Relaxed point defects in Th7Si7Ge2Co4 (Cmmm)

Each is one defect in a periodic cell, named by the atoms that it adds and removes. Nearby atoms may have rearranged, and its site needn't be the most stable one. Unless it was free, the lattice is the bulk crystal's, which may come from another functional.

One interstitial He atom (Co16Ge8HeSi28Th28, net moment 14 μB), relaxed in r2SCAN with the lattice free:
81
Lattice="0 0 8.396 8.3448 0.0002 -20.9899 -2.0857 24.6141 20.9899" pbc="T T T"
Th 6.271 2.89 -10.495
Si 6.269 7.125 -10.495
Ge 4.171 3.071 -8.383
Co 6.26 8.255 -8.389
Th 6.259 2.937 -6.297
Si 6.262 7.104 -6.297
Th 6.258 10.484 -6.297
Ge 4.171 3.071 -4.211
Th 4.172 6.169 -4.244
Co 6.26 8.255 -4.205
Si 4.173 9.323 -4.193
Si 6.259 12.894 -4.197
Si 6.259 15.304 -4.198
Th 2.071 2.89 -2.099
He 4.183 5.03 -2.099
Co 4.173 8.234 -2.099
Th 6.261 10.481 -2.099
Co 6.26 16.375 -2.099
Th 4.172 6.169 0.046
Si 4.173 9.323 -0.005
Si 4.173 11.733 -0.003
Si 6.259 12.894 -0.001
Si 6.259 15.304 0
Co 4.172 16.372 0.001
Th 6.259 18.463 0
Ge 6.259 21.487 0
Th 6.258 24.587 0
Th 2.084 2.937 2.099
Si 2.083 7.105 2.099
Co 4.173 8.26 2.099
Th 2.088 10.484 2.099
Th 4.173 14.147 2.099
Co 6.258 16.374 2.099
Si 4.173 17.526 2.099
Ge -0.001 3.102 4.198
Th -0.001 6.143 4.197
Co 2.087 8.254 4.192
Si 4.173 11.733 4.201
Si 2.086 12.894 4.198
Co 4.172 16.372 4.197
Th 6.259 18.463 4.198
Ge 6.259 21.487 4.198
Th 6.258 24.587 4.198
Si 2.077 7.123 6.297
Co -0.004 8.248 6.297
Th 2.086 10.48 6.297
Th 4.173 14.149 6.297
Co 2.086 16.373 6.297
Si 4.173 17.524 6.297
Th 4.175 21.626 6.297
Si 4.173 24.59 6.297
Ge -0.001 3.102 8.396
Th -0.001 6.143 8.397
Co 2.087 8.254 8.402
Si 0.001 9.318 8.396
Si 0.001 11.731 8.396
Si 2.086 12.894 8.395
Si 2.086 15.304 8.396
Th 2.087 18.462 8.394
Co 0.005 8.249 10.495
Th 0 14.147 10.495
Co 2.087 16.375 10.495
Th 4.173 21.609 10.495
Si 4.173 24.568 10.495
Si 0.001 9.318 12.594
Si 0.001 11.731 12.594
Si 2.086 15.304 12.594
Co 0 16.371 12.594
Th 2.087 18.462 12.595
Ge 2.086 21.485 12.595
Th 2.086 24.586 12.598
Th 0 14.146 14.693
Si 0 17.524 14.693
Th -0.002 21.626 14.693
Co 0 16.371 16.792
Ge 2.086 21.485 16.791
Th 2.086 24.586 16.787
Si 0.001 17.526 18.891
Th -0.001 21.609 18.891
Si -0.001 24.568 18.891
Si -0.001 24.589 23.089
